Relaxed crystal structures

Ba2Sc2(B2O5)(BO3)2 (P-1), relaxed in r2SCAN:
{"group": "P-1", "cell": {"a": 6.364, "b": 7.593, "c": 5.165, "alpha": 89.91, "beta": 104.67, "gamma": 101.75}, "sites": [["Ba", "2i", 0.3182, 0.6728, 0.2226], ["Sc", "2i", 0.2141, 0.1458, 0.1775], ["B", "2i", 0.279, 0.9049, 0.7159], ["B", "2i", 0.1504, 0.3928, 0.6269], ["O", "2i", 0.1456, 0.9245, 0.888], ["O", "2i", 0.241, 0.9641, 0.4654], ["O", "2i", 0.4478, 0.8116, 0.8035], ["O", "2i", 0.2783, 0.3474, 0.4741], ["O", "2i", 0.1643, 0.3522, 0.885], ["O", "1g", 0, 0.5, 0.5]]}

Ba2ScCl7 (P42/m), relaxed in r2SCAN:
{"group": "P4_2/m", "cell": {"a": 9.439, "c": 6.987}, "sites": [["Ba", "4j", 0.2542, 0.11, 0], ["Sc", "2c", 0, 0.5, 0], ["Cl", "2e", 0, 0, 0.25], ["Cl", "4j", 0.1265, 0.7228, 0], ["Cl", "8k", 0.4047, 0.843, 0.2453]]}

Ba2ScCl7 (P21), relaxed in r2SCAN:
{"group": "P2_1", "cell": {"a": 6.94, "b": 13.605, "c": 12.346, "beta": 97.08}, "sites": [["Ba", "2a", 0.1846, 0, 0.2718], ["Ba", "2a", 0.2465, 0.4174, 0.3755], ["Ba", "2a", 0.2565, 0.1722, 0.7355], ["Ba", "2a", 0.2581, 0.7644, 0.871], ["Sc", "2a", 0.291, 0.7113, 0.4567], ["Sc", "2a", 0.3425, 0.4792, 0.9511], ["Cl", "2a", 0.0158, 0.8316, 0.422], ["Cl", "2a", 0.0458, 0.5779, 0.9611], ["Cl", "2a", 0.0544, 0.5868, 0.4994], ["Cl", "2a", 0.1142, 0.2184, 0.2805], ["Cl", "2a", 0.1172, 0.3476, 0.8679], ["Cl", "2a", 0.1316, 0.9638, 0.7681], ["Cl", "2a", 0.2397, 0.6513, 0.2647], ["Cl", "2a", 0.3607, 0.4012, 0.1313], ["Cl", "2a", 0.3562, 0.5531, 0.7657], ["Cl", "2a", 0.372, 0.8797, 0.0893], ["Cl", "2a", 0.3854, 0.7815, 0.6361], ["Cl", "2a", 0.4423, 0.0839, 0.5197], ["Cl", "2a", 0.4562, 0.1232, 0.9755], ["Cl", "2a", 0.4877, 0.3387, 0.6116]]}

BaScSiO4F (C2/c), relaxed in r2SCAN:
{"group": "C2/c", "cell": {"a": 6.92, "b": 9.325, "c": 7.602, "beta": 113}, "sites": [["Ba", "4e", 0, 0.1602, 0.25], ["Sc", "4b", 0, 0.5, 0], ["Si", "4e", 0, 0.809, 0.25], ["F", "4e", 0, 0.4344, 0.25], ["O", "8f", 0.188, 0.0839, 0.8889], ["O", "8f", 0.4134, 0.2068, 0.3813]]}

Ba2Sc2(B2O5)(BO3)2 (P-1), relaxed in PBE0:
{"group": "P-1", "cell": {"a": 6.367, "b": 7.603, "c": 5.148, "alpha": 89.58, "beta": 104.45, "gamma": 101.04}, "sites": [["Ba", "2i", 0.3161, 0.6705, 0.2222], ["Sc", "2i", 0.2132, 0.1439, 0.1786], ["B", "2i", 0.2805, 0.9044, 0.7172], ["B", "2i", 0.1491, 0.3914, 0.6283], ["O", "2i", 0.146, 0.9249, 0.8882], ["O", "2i", 0.2409, 0.96, 0.4638], ["O", "2i", 0.451, 0.813, 0.8087], ["O", "2i", 0.2774, 0.344, 0.4772], ["O", "2i", 0.1609, 0.3518, 0.8869], ["O", "1g", 0, 0.5, 0.5]]}

Ba2Sc2(B2O5)(BO3)2 (P21/c), relaxed in r2SCAN:
{"group": "P2_1/c", "cell": {"a": 7.572, "b": 5.191, "c": 12.217, "beta": 103.42}, "sites": [["Ba", "4e", 0.6757, 0.1116, 0.1638], ["Sc", "4e", 0.1478, 0.1225, 0.1064], ["B", "4e", 0.8993, 0.6132, 0.1348], ["B", "4e", 0.3964, 0.5842, 0.0756], ["O", "4e", 0.9268, 0.8423, 0.0802], ["O", "4e", 0.9539, 0.3829, 0.1044], ["O", "4e", 0.8045, 0.6175, 0.2189], ["O", "4e", 0.351, 0.3939, 0.1401], ["O", "4e", 0.3565, 0.8374, 0.085], ["O", "2d", 0.5, 0.5, 0]]}
